Relaxed crystal structures

NpHf4C5 (I4/mmm), relaxed in r2SCAN:
{"group": "I4/mmm", "cell": {"a": 3.325, "c": 23.612}, "sites": [["Np", "2a", 0, 0, 0], ["Hf", "4e", 0, 0, 0.202], ["Hf", "4e", 0, 0, 0.3945], ["C", "2b", 0, 0, 0.5], ["C", "4e", 0, 0, 0.1014], ["C", "4e", 0, 0, 0.2992]]}

HfTa4C5 (I4/mmm), relaxed in r2SCAN:
{"group": "I4/mmm", "cell": {"a": 3.179, "c": 22.448}, "sites": [["Hf", "2a", 0, 0, 0], ["Ta", "4e", 0, 0, 0.2006], ["Ta", "4e", 0, 0, 0.3992], ["C", "2b", 0, 0, 0.5], ["C", "4e", 0, 0, 0.1018], ["C", "4e", 0, 0, 0.2999]]}

Ta4MoC5 (I4/m), relaxed in r2SCAN:
{"group": "I4/m", "cell": {"a": 7.032, "c": 4.441}, "sites": [["Mo", "2a", 0, 0, 0], ["Ta", "8h", 0.2, 0.3938, 0], ["C", "2b", 0, 0, 0.5], ["C", "8h", 0.3038, 0.1019, 0]]}

Si4BC5 (I-4), relaxed in r2SCAN:
{"group": "I-4", "cell": {"a": 6.731, "c": 4.257}, "sites": [["B", "2a", 0, 0, 0], ["Si", "8g", 0.2047, 0.3979, -0.0004], ["C", "2c", 0, 0.5, 0.25], ["C", "8g", 0.1876, 0.9078, 0.2309]]}

GeSi4C5 (I-4), relaxed in r2SCAN:
{"group": "I-4", "cell": {"a": 6.952, "c": 4.399}, "sites": [["Ge", "2a", 0, 0, 0], ["Si", "8g", 0.1983, 0.4006, -0.0007], ["C", "2c", 0, 0.5, 0.25], ["C", "8g", 0.2063, 0.896, 0.2603]]}

Mo4ReC5 (P-6m2), relaxed in r2SCAN:
{"group": "P-6m2", "cell": {"a": 2.901, "c": 14.071}, "sites": [["Re", "1a", 0, 0, 0], ["Mo", "2g", 0, 0, 0.1996], ["Mo", "2g", 0, 0, 0.3998], ["C", "2h", "1/3", "2/3", 0.0966], ["C", "2h", "1/3", "2/3", 0.2985], ["C", "1d", "1/3", "2/3", 0.5]]}

Ta4ReC5 (R3m), relaxed in r2SCAN:
{"group": "R3m", "cell": {"a": 3.103, "c": 39.355}, "sites": [["Re", "3a", 0, 0, 0], ["Ta", "3a", 0, 0, 0.0708], ["Ta", "3a", 0, 0, 0.8006], ["Ta", "3a", 0, 0, 0.5356], ["Ta", "3a", 0, 0, 0.2656], ["C", "3a", 0, 0, 0.6992], ["C", "3a", 0, 0, 0.4355], ["C", "3a", 0, 0, 0.1682], ["C", "3a", 0, 0, 0.9014], ["C", "3a", 0, 0, 0.6352]]}

Ta4AlC5 (I4/m), relaxed in PBE:
{"group": "I4/m", "cell": {"a": 7.026, "c": 4.43}, "sites": [["Al", "2a", 0, 0, 0], ["Ta", "8h", 0.2008, 0.3973, 0], ["C", "2b", 0, 0, 0.5], ["C", "8h", 0.2943, 0.096, 0]]}
